Relaxed crystal structures

CrRh5 (Cmmm), relaxed in r2SCAN:
{"group": "Cmmm", "cell": {"a": 3.785, "b": 11.393, "c": 3.788}, "sites": [["Cr", "2a", 0, 0, 0], ["Rh", "2c", 0.5, 0, 0.5], ["Rh", "4i", 0, 0.3363, 0], ["Rh", "4j", 0, 0.1659, 0.5]]}

UAl5 (Cmmm), relaxed in r2SCAN:
{"group": "Cmmm", "cell": {"a": 4.23, "b": 12.026, "c": 4.33}, "sites": [["U", "2a", 0, 0, 0], ["Al", "2c", 0.5, 0, 0.5], ["Al", "4i", 0, 0.3198, 0], ["Al", "4j", 0, 0.1708, 0.5]]}

CrAu5 (Cmmm), relaxed in r2SCAN:
{"group": "Cmmm", "cell": {"a": 4.147, "b": 12.376, "c": 4.02}, "sites": [["Cr", "2a", 0, 0, 0], ["Au", "2c", 0.5, 0, 0.5], ["Au", "4i", 0, 0.3366, 0], ["Au", "4j", 0, 0.1636, 0.5]]}

GdHg5 (Cmmm), relaxed in r2SCAN:
{"group": "Cmmm", "cell": {"a": 4.492, "b": 13.424, "c": 4.807}, "sites": [["Gd", "2a", 0, 0, 0], ["Hg", "2c", 0.5, 0, 0.5], ["Hg", "4i", 0, 0.3296, 0], ["Hg", "4j", 0, 0.1646, 0.5]]}
